Relaxed structures: P63/mmc BN(0001) on P-3m1 CaZn2As2(0001)

3 cells of BN(0001) on 1 of CaZn2As2(0001), with [01-10] along [11-20]; the film is strained by −4.6% and −4.6% in the plane and −2.4% along its normal. The learned potential PET-MAD placed the film on the substrate, for up to three pairs of terminations. DFT then relaxed up to 6 Å on each side of the interface, with the rest of the substrate held and the rest of the film rigid, and the same atoms of each slab alone.

The interface (8 As, 18 B, 4 Ca, 18 N and 8 Zn atoms), relaxed in r2SCAN+rVV10:
56
Lattice="4.1336 0 0 -2.0668 3.5798 0 0 0 60.48" pbc="T T F"
Zn 2.067 1.195 7.918
As -0.003 2.387 8.292
Ca 0.002 0.005 10.231
As 2.067 1.194 12.032
Zn 0 2.386 12.799
Zn 2.067 1.193 14.614
As 0 2.386 15.386
Ca 0 0 17.188
As 2.067 1.193 18.99
Zn 0 2.386 19.762
Zn 2.067 1.193 21.577
As 0 2.386 22.349
Ca 0 0 24.151
As 2.067 1.193 25.953
Zn 0 2.386 26.725
Zn 2.067 1.193 28.539
As 0 2.386 29.307
Ca 4.133 0 31.087
As 2.066 1.193 33.003
Zn -0.001 2.387 33.441
N 0.002 2.391 36.19
N 0.002 0.004 36.396
B 1.385 0.009 36.383
B 3.44 1.199 36.384
B 1.382 2.384 36.384
N 2.069 1.197 36.587
B 0.014 0.081 39.679
N 1.392 0.081 39.695
N -0.675 1.274 39.669
B 2.081 1.274 39.675
B 0.014 2.467 39.684
N 1.392 2.467 39.675
N 0.016 0.065 42.96
B 1.393 0.065 42.96
B -0.673 1.258 42.96
N 2.083 1.258 42.96
N 0.016 2.451 42.96
B 1.393 2.451 42.96
B 0.014 0.066 46.12
N 1.392 0.066 46.121
N -0.675 1.259 46.121
B 2.08 1.259 46.12
B 0.014 2.452 46.12
N 1.392 2.452 46.121
N 0.018 0.036 49.356
B 1.396 0.037 49.355
B -0.67 1.23 49.355
N 2.085 1.229 49.356
N 0.018 2.423 49.356
B 1.396 2.423 49.355
B 0.013 0.066 52.619
N 1.391 0.066 52.614
N -0.676 1.259 52.614
B 2.079 1.259 52.619
B 0.013 2.453 52.619
N 1.391 2.452 52.614

The strained slab of P63/mmc BN(0001) alone (18 B and 18 N atoms), relaxed in r2SCAN+rVV10:
36
Lattice="4.1336 0 0 -2.0668 3.5798 0 0 0 30.24" pbc="T T F"
N 0.004 0.007 7.026
B 1.382 0.007 7.03
B -0.685 1.201 7.03
N 2.071 1.201 7.026
N 0.004 2.394 7.026
B 1.382 2.394 7.03
B -0.001 0.021 10.298
N 1.377 0.021 10.298
N -0.69 1.214 10.298
B 2.065 1.214 10.298
B -0.001 2.407 10.298
N 1.376 2.407 10.298
N 0.003 0.016 13.542
B 1.381 0.016 13.542
B -0.686 1.209 13.542
N 2.07 1.209 13.542
N 0.003 2.402 13.542
B 1.38 2.402 13.542
B 0.001 0.017 16.702
N 1.379 0.017 16.702
N -0.688 1.21 16.702
B 2.068 1.21 16.702
B 0.001 2.404 16.702
N 1.379 2.403 16.702
N 2.072 1.181 19.937
B 3.45 1.181 19.937
N 0.005 2.374 19.937
B 1.383 2.374 19.937
B -0.683 3.567 19.937
N 2.072 3.567 19.937
B 0 0.017 23.201
N 1.378 0.017 23.195
N -0.689 1.21 23.195
B 2.067 1.21 23.201
B 0 2.404 23.201
N 1.378 2.404 23.195
